Relaxed structures from a DFT study of an O vacancy near the interface of amorphous HfO2 on amorphous InGa3Zn2O8

They can include metastable forms and reference structures, such as a clean host or a free molecule. Learned potentials proposed many of the starting structures, and made any amorphous part.

A periodic cell (Ga30Hf40In10O159Zn20), relaxed in HSE06:
259
Lattice="11 0 0 0 11 0 0 0 25.96" pbc="T T T"
O 6.309 8.376 0.007
Ga 0.872 4.822 0.217
O 0.617 1.308 0.366
Ga 1.818 9.312 0.55
O 4.505 5.729 0.742
O 4.287 10.987 0.654
O 0.624 7.944 0.756
O 3.472 8.454 0.905
Zn 4.749 1.891 0.987
O 10.262 5.8 0.955
In 9.691 2.462 1.069
O 7.688 9.96 1.328
Zn 7.261 0.853 1.701
O 1.829 5.5 1.693
O 7.182 5.867 1.686
Zn 7.101 7.96 1.781
In 9.777 9.852 1.803
O 1.012 10.338 1.896
Ga 1.378 1.307 2.101
O 6.205 2.626 2.135
Zn 5.705 4.589 2.097
Ga 4.508 9.777 2.079
O 3.135 2.036 2.159
O 0.569 3.052 2.346
Ga 0.495 6.766 2.266
O 9.093 7.812 2.273
O 9.333 0.883 2.43
In 3.45 6.792 2.446
O 8.866 3.721 2.549
Ga 8.896 5.599 2.498
Zn 2.635 3.848 2.695
O 5.229 8.095 2.84
O 5.745 0.07 2.977
O 1.684 7.865 3.138
O 4.223 4.951 3.372
O 3.322 10.165 3.431
O 10.567 5.796 3.549
Zn 7.53 2.846 3.631
Zn 4 1.002 3.684
Ga 1.482 9.681 3.687
Ga 0.165 4.08 3.858
O 10.293 9.686 3.935
O 1.166 0.787 4.007
O 8.126 6.151 4.187
In 10.075 0.836 4.438
In 9.064 8.006 4.429
O 1.89 4.297 4.538
Ga 6.731 10.685 4.455
O 7.106 8.928 4.641
Ga 5.449 7.941 4.685
O 3.463 6.98 4.84
O 7.99 1.037 4.853
O 10.263 2.97 5
O 6.552 3.641 5.05
Ga 3.417 5.143 5.127
O 3.649 1.967 5.25
Ga 7.173 5.284 5.433
O 1.642 9.398 5.542
O 5.852 6.5 5.698
O 5.888 0.268 5.978
In 1.861 1.29 5.99
Zn 4.992 2.985 6.106
Ga 2.795 8.132 6.079
O 4.593 8.785 6.311
O 10.818 0.326 6.427
O 9.743 7.971 6.377
Ga 7.455 1.2 6.702
Zn 0.064 9.329 6.654
Ga 10.378 3.474 6.769
O 3.99 4.601 6.793
O 7.976 5.302 7.093
O 10.602 5.251 7.065
Ga 4.744 10.457 7.128
O 0.942 2.627 7.331
O 3.035 0.101 7.384
O 8.975 2.352 7.394
Zn 5.684 7.317 7.398
O 6.248 2.375 7.495
Ga 9.182 6.658 7.523
O 2.069 7.533 7.647
O 8.297 10.803 7.691
Ga 9.917 0.713 7.994
Zn 0.969 5.96 8.114
O 7.428 7.731 8.19
In 7.475 3.811 8.469
O 0.493 9.816 8.593
Ga 4.072 4.733 8.719
O 5.768 10.503 8.664
Ga 7.498 9.506 8.817
O 4.533 6.851 8.884
Ga 2.222 10.452 8.909
Zn 1.656 2.643 9.044
Zn 5.465 1.675 9.12
O 3.722 2.903 9.076
O 10.294 6.944 9.099
O 5.869 4.776 9.336
Ga 2.862 7.541 9.38
O 2.372 5.552 9.475
O 9.219 4.204 9.566
O 3.498 9.324 9.598
O 10.176 1.173 9.708
Ga 10.812 8.707 9.928
O 1.984 0.815 10.063
O 7.272 2.324 10.068
In 6.279 6.665 10.132
O 9.037 9.324 10.052
Ga 9.052 2.465 10.477
Ga 9.684 5.729 10.455
O 6.525 8.891 10.461
O 1.404 7.886 10.588
Ga 4.979 10.045 10.617
O 4.97 0.94 10.827
O 1.342 3.237 10.839
O 8.222 6.676 10.998
Zn 0.404 0.491 11.134
In 3.288 2.206 11.162
Ga 1.907 4.989 11.334
Ga 8.136 8.511 11.434
O 3.64 4.261 11.57
O 10.989 5.377 11.671
O 0.059 9.616 11.817
Zn 6.399 2.09 11.859
O 5.468 6.57 12.021
O 4.61 9.471 12.319
In 10.475 3.045 12.36
Ga 1.153 8.108 12.491
Ga 4.973 4.938 12.585
O 7.421 0.737 12.665
O 2.071 6.368 12.783
O 0.266 1.155 13.023
O 3.126 1.195 12.952
O 5.908 3.475 13.15
Zn 5.806 8.185 13.152
O 7.739 8.578 13.158
O 1.2 3.715 13.507
O 10.621 7.509 13.484
Zn 3.494 10.328 13.533
Zn 10.352 10.431 13.478
O 9.595 4.273 13.812
Hf 0.175 5.575 13.88
O 2.225 8.658 13.99
Hf 1.874 2 14.232
O 4.29 5.238 14.319
Hf 7.307 0.708 14.532
Zn 9.038 8.007 14.483
Hf 3.212 6.909 14.634
O 5.023 7.838 14.904
O 8.901 10.536 14.87
O 5.625 1.759 15.22
O 0.321 10.397 15.164
Hf 5.225 3.714 15.275
O 1.633 5.779 15.304
O 8.664 2.084 15.36
O 6.064 10.31 15.39
O 3.041 10.852 15.367
O 3.152 2.946 15.561
Hf 8.889 4.127 15.726
O 7.004 4.802 15.679
O 10.062 5.84 15.682
O 0.781 1.786 15.92
O 8.065 7.865 16.099
Hf 10.054 0.729 16.156
Hf 1.605 9.351 16.164
Hf 4.65 0.412 16.472
Hf 6.202 8.572 16.467
O 2.82 7.657 16.563
O 0.033 8.007 16.812
O 0.009 3.922 17.015
Hf 0.62 6.048 17.047
Hf 1.9 2.92 17.262
O 5.274 3.903 17.291
O 5.489 7.045 17.637
O 4.791 9.639 17.629
O 10.009 10.295 17.607
O 8.45 4.19 17.714
O 6.074 1.06 17.79
Hf 9.139 8.39 17.811
O 3.533 1.675 17.899
O 9.603 1.737 17.926
Hf 6.787 5.404 17.897
O 2.181 10.077 17.879
O 2.166 4.807 18.01
O 7.39 9.471 18.06
Hf 3.665 7.973 18.455
O 1.094 1.705 18.722
O 8.214 6.721 18.68
Hf 5.294 2.672 18.929
Hf 10.087 3.553 18.87
O 10.758 5.679 18.902
O 1.7 7.479 19.052
Hf 10.174 0.373 19.308
Hf 2.689 0.396 19.402
Hf 6.57 10.893 19.389
O 6.182 4.555 19.596
O 10.123 8.31 19.607
O 3.854 6.313 19.674
O 6.981 1.975 19.919
Hf 1.791 5.572 19.931
O 4.666 0.851 20.057
O 3.427 9.338 20.062
O 8.886 4.42 20.248
O 0.847 10.637 20.205
O 8.468 10.729 20.191
O 0.757 3.857 20.313
Hf 9.45 6.393 20.439
O 9.911 2.017 20.506
O 4.156 3.359 20.479
Hf 0.921 8.656 20.578
O 6.219 9.713 21.051
O 2.37 1.522 21.195
Hf 4.722 5.244 21.242
Hf 7.602 3.266 21.318
O 0.403 6.69 21.3
O 8.084 7.619 21.343
Hf 0.588 2.294 21.553
O 2.658 5.537 21.768
Hf 4.407 8.99 21.887
Hf 8.19 9.549 21.879
O 5.308 7.129 22.02
O 10.325 9.418 21.979
Hf 4.202 1.952 22.064
O 6.609 4.859 22.082
O 2.308 8.365 22.135
O 9.115 5.618 22.438
O 6.207 2.117 22.54
O 4.216 10.907 22.546
O 4.215 3.93 22.939
O 8.663 2.81 22.985
Hf 7.257 6.625 22.955
O 0.462 3.466 23.149
Hf 1.642 6.704 23.101
O 0.444 0.917 23.253
O 7.285 8.642 23.545
O 8.734 10.704 23.533
Hf 10.729 10.122 23.79
Hf 9.637 4.37 23.916
O 0.332 8.151 23.97
O 4.293 8.878 24.026
O 3.17 1.669 24.054
Hf 7.091 2.176 24.419
O 3.127 6.333 24.415
O 0.326 5.755 24.536
O 5.811 5.936 24.493
Hf 3.921 10.812 24.569
O 6.076 0.27 24.678
Hf 1.265 2.174 24.675
O 8.539 6.432 24.702
Hf 4.139 4.469 24.816
O 1.91 10.235 24.942
O 8.066 3.844 25.162
Hf 7.521 9.954 25.169
O 5.422 2.99 25.41
Hf 10.202 7.325 25.412
Hf 4.665 7.429 25.375
O 10.689 3.474 25.539
O 2.337 3.8 25.499
O 9.646 9.38 25.55
Zn 7.216 5.428 25.808
O 8.198 1.222 25.878

A periodic cell (Ga30Hf40In10O159Zn20), relaxed in HSE06:
259
Lattice="11 0 0 0 11 0 0 0 25.96" pbc="T T T"
O 6.312 8.369 0.003
Ga 0.868 4.825 0.213
O 0.62 1.313 0.377
Ga 1.811 9.317 0.56
O 4.502 5.732 0.74
O 4.285 10.988 0.66
O 0.614 7.952 0.769
O 3.466 8.457 0.91
Zn 4.742 1.892 0.997
O 10.259 5.806 0.955
In 9.698 2.456 1.086
O 7.681 9.963 1.326
Zn 7.258 0.855 1.709
O 1.824 5.498 1.691
O 7.178 5.866 1.693
Zn 7.089 7.962 1.785
In 9.764 9.847 1.821
O 1.001 10.339 1.911
Ga 1.372 1.304 2.119
O 6.2 2.624 2.137
Zn 5.705 4.588 2.111
Ga 4.499 9.784 2.094
O 3.128 2.033 2.174
Ga 0.49 6.761 2.272
O 9.072 7.81 2.294
O 9.325 0.879 2.449
O 0.56 3.044 2.369
In 3.445 6.79 2.447
O 8.856 3.719 2.549
Ga 8.885 5.597 2.519
Zn 2.624 3.849 2.7
O 5.221 8.097 2.846
O 5.739 0.073 2.992
O 1.68 7.861 3.145
O 4.215 4.953 3.372
O 3.31 10.174 3.443
Zn 7.524 2.851 3.639
O 10.562 5.789 3.552
Zn 3.999 1.013 3.707
Ga 1.473 9.676 3.7
Ga 0.157 4.075 3.884
O 1.148 0.781 4.03
O 10.274 9.681 3.957
O 8.122 6.129 4.218
In 9.033 8.001 4.446
In 10.058 0.829 4.472
O 1.889 4.296 4.544
Ga 6.716 10.693 4.479
Ga 5.439 7.928 4.693
O 7.084 8.933 4.66
O 3.464 6.976 4.849
O 7.978 1.042 4.878
O 10.241 2.97 5.02
O 6.533 3.641 5.045
Ga 3.422 5.134 5.135
O 3.647 1.978 5.275
Ga 7.178 5.262 5.486
O 1.614 9.386 5.552
O 5.856 6.493 5.711
O 5.869 0.292 5.994
In 1.849 1.293 5.995
Zn 5.007 2.985 6.145
Ga 2.775 8.125 6.083
O 4.574 8.787 6.317
O 9.704 7.961 6.394
O 10.778 0.331 6.482
Ga 7.445 1.22 6.726
Zn 0.021 9.335 6.653
Ga 10.357 3.462 6.796
O 3.99 4.604 6.808
O 10.648 5.246 7.024
O 7.995 5.248 7.135
Ga 4.724 10.462 7.125
O 0.937 2.633 7.324
O 3.016 0.101 7.381
Zn 5.638 7.313 7.399
O 8.992 2.326 7.451
O 6.283 2.413 7.539
Ga 9.247 6.567 7.493
O 2.062 7.524 7.653
O 8.248 10.791 7.705
Ga 9.869 0.687 8.079
Zn 0.975 5.942 8.138
O 7.338 7.718 8.249
In 7.601 3.749 8.648
O 0.476 9.824 8.59
Ga 4.119 4.758 8.731
O 5.712 10.525 8.682
Ga 7.453 9.497 8.825
O 4.51 6.819 8.901
Ga 2.199 10.454 8.898
Zn 1.696 2.725 8.996
Zn 5.434 1.671 9.116
O 3.725 2.929 9.091
O 10.3 6.986 9.069
O 5.912 4.763 9.367
Ga 2.838 7.528 9.389
O 2.361 5.549 9.499
O 9.313 4.295 9.588
O 3.458 9.319 9.611
O 9.962 0.935 9.87
Ga 10.792 8.722 9.916
O 1.946 0.852 10.015
O 7.169 2.256 10.143
In 6.315 6.674 10.102
O 9.011 9.306 10.058
Ga 9.662 5.812 10.438
O 6.495 8.936 10.485
O 1.372 7.883 10.584
Ga 4.931 10.04 10.614
O 4.888 0.937 10.845
O 1.296 3.271 10.793
Ga 8.702 1.777 11.018
Zn 0.418 0.505 11.128
O 8.212 6.723 11.07
In 3.216 2.212 11.153
Ga 1.897 5.016 11.361
Ga 8.104 8.547 11.455
O 3.614 4.253 11.587
O 10.964 5.406 11.667
O 0.085 9.636 11.822
Zn 6.148 2.115 11.883
O 5.449 6.602 11.988
In 10.441 3.195 12.08
O 4.587 9.527 12.342
O 7.582 0.895 12.478
Ga 1.138 8.118 12.485
Ga 4.947 4.981 12.568
O 2.07 6.405 12.771
O 0.277 1.239 12.976
O 3.107 1.239 12.981
O 5.874 3.509 13.146
Zn 5.765 8.201 13.138
O 7.677 8.711 13.165
O 1.209 3.817 13.383
O 10.586 7.534 13.475
Zn 10.471 10.491 13.471
Zn 3.443 10.354 13.556
O 9.6 4.253 13.766
Hf 0.133 5.597 13.872
O 2.199 8.669 13.995
Hf 1.803 2.126 14.155
O 4.29 5.265 14.313
Hf 7.35 0.709 14.421
Zn 9.026 8.15 14.45
Hf 3.195 6.924 14.632
O 8.937 10.564 14.785
O 5.008 7.867 14.899
O 5.672 1.758 15.138
O 0.343 10.42 15.186
O 8.615 2.058 15.335
Hf 5.199 3.714 15.258
O 1.616 5.78 15.282
O 6.156 10.336 15.364
O 3.093 10.77 15.424
O 3.155 2.959 15.534
O 6.986 4.812 15.639
Hf 8.853 4.131 15.666
O 10.051 5.808 15.682
O 0.764 1.836 15.86
Hf 10.059 0.75 16.139
O 8.082 7.898 16.073
Hf 1.615 9.343 16.182
Hf 4.705 0.427 16.438
Hf 6.209 8.577 16.451
O 2.814 7.642 16.565
O 0.029 7.992 16.808
O 0.036 3.918 17.026
Hf 0.621 6.031 17.037
Hf 1.913 2.913 17.244
O 5.287 3.885 17.271
O 5.503 7.046 17.619
O 4.805 9.649 17.594
O 10.002 10.3 17.577
O 8.454 4.189 17.667
O 6.098 1.065 17.782
Hf 9.144 8.385 17.802
O 3.553 1.661 17.872
O 9.612 1.741 17.904
Hf 6.791 5.402 17.883
O 2.18 10.023 17.916
O 2.183 4.801 17.999
O 7.393 9.464 18.062
Hf 3.671 7.982 18.453
O 1.111 1.666 18.674
O 8.22 6.715 18.662
Hf 5.303 2.669 18.924
Hf 10.084 3.556 18.851
O 10.764 5.681 18.898
O 1.71 7.479 19.063
Hf 10.191 0.369 19.287
Hf 2.707 0.387 19.389
Hf 6.586 10.893 19.385
O 6.181 4.559 19.576
O 10.122 8.313 19.601
O 3.863 6.312 19.662
O 6.991 1.979 19.918
Hf 1.797 5.568 19.92
O 4.678 0.854 20.047
O 3.471 9.34 20.058
O 8.879 4.42 20.226
O 0.854 10.638 20.206
O 8.485 10.729 20.183
O 0.767 3.842 20.289
Hf 9.45 6.389 20.433
O 9.927 2.013 20.482
O 4.165 3.359 20.474
Hf 0.915 8.655 20.577
O 6.233 9.723 21.053
O 2.375 1.523 21.178
Hf 4.722 5.247 21.233
Hf 7.607 3.268 21.321
O 0.399 6.685 21.299
O 8.09 7.618 21.34
Hf 0.593 2.29 21.548
O 2.66 5.538 21.758
Hf 4.42 8.995 21.887
Hf 8.199 9.549 21.877
O 5.312 7.131 22.015
O 10.331 9.412 21.984
Hf 4.204 1.955 22.062
O 6.606 4.861 22.07
O 2.314 8.366 22.123
O 9.109 5.603 22.427
O 6.209 2.122 22.539
O 4.221 10.912 22.547
O 4.214 3.931 22.936
O 8.671 2.801 22.979
Hf 7.256 6.624 22.952
O 0.464 3.463 23.145
Hf 1.645 6.707 23.096
O 0.447 0.915 23.251
O 7.284 8.643 23.538
O 8.737 10.702 23.534
Hf 10.733 10.121 23.795
Hf 9.636 4.368 23.913
O 3.166 1.669 24.05
O 0.345 8.154 23.976
O 4.29 8.882 24.029
Hf 7.09 2.177 24.422
O 3.128 6.334 24.41
O 0.325 5.754 24.529
O 5.81 5.938 24.491
Hf 3.922 10.815 24.572
O 6.077 0.269 24.68
Hf 1.263 2.173 24.679
O 8.541 6.438 24.695
Hf 4.14 4.468 24.814
O 1.907 10.242 24.952
O 8.052 3.857 25.14
Hf 7.521 9.951 25.168
O 5.415 2.985 25.41
Hf 10.205 7.325 25.412
Hf 4.661 7.43 25.378
O 10.682 3.474 25.542
O 2.334 3.802 25.495
O 9.643 9.378 25.553
Zn 7.218 5.439 25.812
O 8.199 1.232 25.884

A periodic cell (Ga30Hf40In10O160Zn20), relaxed in r2SCAN:
260
Lattice="11 0 0 0 11 0 0 0 25.96" pbc="T T T"
O 6.342 8.389 -0.002
Ga 0.931 4.841 0.178
O 0.699 1.332 0.368
Ga 1.857 9.361 0.547
O 4.567 5.744 0.737
O 4.325 10.989 0.654
O 0.561 8.073 0.834
O 10.331 5.831 0.933
O 3.493 8.459 0.903
Zn 4.819 1.885 0.988
In 9.798 2.442 1.091
O 7.748 9.962 1.31
Zn 7.339 0.852 1.712
O 1.881 5.506 1.67
O 7.222 5.859 1.703
Zn 7.118 7.97 1.782
In 9.835 9.803 1.82
O 1.091 10.37 1.937
Ga 1.452 1.292 2.129
O 6.268 2.621 2.134
Zn 5.749 4.575 2.073
Ga 4.539 9.777 2.091
O 3.205 2.027 2.18
Ga 0.553 6.769 2.264
O 9.062 7.771 2.336
O 0.633 3.031 2.377
O 9.387 0.859 2.463
O 8.939 3.724 2.546
Ga 8.932 5.613 2.531
In 3.512 6.767 2.456
Zn 2.677 3.84 2.703
O 5.266 8.081 2.859
O 5.808 0.058 2.974
O 1.753 7.854 3.151
O 4.28 4.907 3.38
O 3.384 10.164 3.483
Zn 7.593 2.868 3.626
O 10.627 5.797 3.55
Zn 4.092 1.008 3.713
Ga 1.542 9.661 3.731
Ga 0.195 4.066 3.88
O 10.335 9.637 3.974
O 1.202 0.757 4.064
O 8.207 6.043 4.292
In 10.106 0.792 4.501
In 9.082 7.951 4.49
Ga 6.769 10.649 4.47
O 1.928 4.278 4.556
Ga 5.465 7.889 4.721
O 7.123 8.885 4.692
O 8.033 0.982 4.927
O 3.496 6.91 4.88
O 10.259 2.966 5.02
O 6.629 3.555 5.097
Ga 3.492 5.061 5.163
O 3.702 1.987 5.26
Ga 7.231 5.191 5.548
O 1.636 9.321 5.591
O 5.91 6.437 5.718
O 5.872 0.237 5.97
In 1.92 1.263 6.013
Ga 2.776 8.032 6.132
Zn 5.076 2.916 6.169
O 4.59 8.698 6.356
O 10.82 0.329 6.548
O 9.746 7.904 6.455
Zn 0.029 9.318 6.682
Ga 7.444 1.126 6.76
Ga 10.44 3.407 6.794
O 4.088 4.542 6.844
Ga 4.749 10.391 7.126
O 1.06 2.672 7.295
O 7.924 5.202 7.283
O 10.519 5.155 7.286
O 3.034 0.026 7.39
Zn 5.658 7.215 7.424
O 9.075 2.322 7.546
O 6.294 2.326 7.578
Ga 9.096 6.638 7.626
O 2.029 7.447 7.707
O 8.294 10.752 7.754
Ga 9.905 0.625 8.184
O 7.397 7.665 8.222
Zn 0.911 5.899 8.263
O 5.764 10.441 8.645
In 7.68 3.609 8.671
O 0.377 9.822 8.657
Ga 4.194 4.677 8.782
O 4.532 6.665 8.895
Ga 7.422 9.433 8.855
Ga 2.183 10.349 8.889
Zn 1.756 2.671 9.012
Zn 5.413 1.581 9.214
O 3.749 2.892 9.17
O 10.182 6.914 9.209
Ga 2.831 7.411 9.452
O 5.998 4.628 9.595
O 2.351 5.488 9.585
O 3.449 9.195 9.571
O 1.921 0.791 9.95
O 9.873 1.002 10.005
Ga 10.692 8.7 10.015
O 7.153 2.059 10.073
O 8.911 9.336 10.123
In 6.284 6.639 10.223
O 8.84 4.173 10.45
O 6.372 8.819 10.486
O 1.323 7.865 10.607
O 1.102 3.172 10.738
Ga 9.529 5.888 10.681
Ga 4.841 9.924 10.685
O 4.771 0.749 10.823
Ga 8.286 0.942 10.999
Zn 0.459 0.444 11.102
O 8.121 6.873 11.191
In 3.217 2.024 11.265
Ga 1.805 4.841 11.374
Zn 7.188 3.488 11.535
O 3.475 4.052 11.729
O 10.974 5.384 11.665
Ga 7.91 8.816 11.682
O 5.061 6.655 11.921
O 0.03 9.601 11.866
In 10.224 3.179 12.038
O 7.599 10.685 12.15
O 4.46 9.415 12.406
O 8.277 2.096 12.508
Ga 1.091 8.06 12.508
Ga 4.695 5.037 12.596
O 10.861 1.27 12.719
O 2.088 6.351 12.827
O 2.616 0.991 12.959
O 6.155 4.002 12.988
Zn 5.638 8.091 13.183
O 1.121 3.694 13.322
O 10.549 7.415 13.44
O 7.545 8.263 13.384
Zn 10.281 10.48 13.43
Zn 3.334 10.291 13.592
O 9.522 4.374 13.705
Hf 0.224 5.522 13.865
Hf 7.253 0.828 14.02
O 2.036 8.656 14.077
Hf 1.321 1.916 14.197
O 4.317 5.22 14.45
Zn 8.883 7.42 14.489
O 8.796 10.697 14.646
Hf 3.159 6.934 14.694
O 5.474 1.911 14.76
O 4.916 7.922 14.976
Hf 5.752 3.927 15.071
O 0.455 10.972 15.117
O 10.646 2.409 15.327
O 1.681 5.678 15.335
O 6.117 10.532 15.255
O 8.092 2.118 15.37
O 3.188 10.602 15.505
O 2.595 2.496 15.629
O 7.322 5.008 15.592
Hf 9.204 3.966 15.729
O 10.151 5.827 15.673
Hf 9.696 0.852 16.069
Hf 4.691 0.709 16.247
O 8.009 7.804 16.166
Hf 1.495 9.517 16.166
Hf 6.209 8.777 16.387
O 2.665 7.697 16.583
O 10.991 8.081 16.698
O 5.408 3.934 17.054
O 0.157 3.997 17.113
Hf 0.748 6.198 17.06
Hf 1.998 3.078 17.395
O 10.151 10.367 17.462
O 6.106 1.191 17.646
O 5.518 7.21 17.578
O 8.549 4.292 17.662
Hf 6.928 5.609 17.737
O 4.88 9.81 17.66
Hf 9.171 8.471 17.757
O 3.619 1.819 17.933
O 9.509 1.827 17.878
O 7.5 9.658 17.905
O 2.182 10.039 17.917
O 2.347 4.972 18.025
Hf 3.696 8.123 18.389
O 1.09 1.652 18.527
O 8.283 6.826 18.691
Hf 5.398 2.825 18.804
Hf 10.104 3.63 18.87
O 10.818 5.759 18.89
O 1.71 7.556 19.02
Hf 10.234 0.425 19.194
Hf 2.793 0.432 19.344
Hf 6.586 10.99 19.264
O 6.173 4.762 19.39
O 10.18 8.427 19.554
O 3.903 6.513 19.692
O 7.049 2.096 19.82
Hf 1.852 5.667 19.931
O 4.767 0.922 20.009
O 3.433 9.445 20.057
O 8.511 10.805 20.11
O 0.886 3.855 20.206
O 0.88 10.763 20.216
O 8.937 4.512 20.258
O 9.977 2.076 20.437
O 4.28 3.437 20.413
Hf 9.514 6.482 20.432
Hf 0.984 8.763 20.545
O 6.258 9.753 20.928
O 2.467 1.589 21.099
Hf 4.818 5.334 21.137
Hf 7.697 3.272 21.308
O 0.457 6.764 21.285
O 8.14 7.683 21.329
Hf 0.663 2.295 21.499
O 2.733 5.579 21.746
Hf 8.207 9.628 21.809
Hf 4.475 9.038 21.851
Hf 4.303 2.004 21.989
O 6.701 4.908 21.969
O 5.378 7.177 22.017
O 10.36 9.446 21.954
O 2.373 8.423 22.107
O 6.307 2.138 22.507
O 9.186 5.693 22.473
O 4.314 10.954 22.515
O 8.782 2.792 22.942
O 4.316 3.964 22.886
Hf 7.301 6.679 22.948
O 0.551 3.48 23.091
Hf 1.712 6.76 23.075
O 0.511 0.934 23.205
O 7.254 8.721 23.475
O 8.756 10.757 23.491
Hf 10.755 10.155 23.758
Hf 9.734 4.364 23.858
O 3.238 1.706 24.004
O 0.425 8.204 23.977
O 4.332 8.912 24.009
Hf 7.168 2.202 24.413
O 3.169 6.35 24.404
O 0.377 5.783 24.497
O 5.855 5.957 24.467
Hf 3.989 10.851 24.547
O 6.135 0.307 24.692
Hf 1.34 2.172 24.652
O 8.525 6.621 24.735
Hf 4.211 4.474 24.766
O 1.969 10.296 24.941
O 8.092 3.946 25.038
Hf 7.563 9.951 25.139
O 5.485 2.998 25.401
Hf 4.691 7.45 25.362
Hf 10.259 7.35 25.385
O 10.741 3.486 25.512
O 2.395 3.819 25.457
O 9.671 9.416 25.504
Zn 7.274 5.495 25.805
O 8.274 1.292 25.887
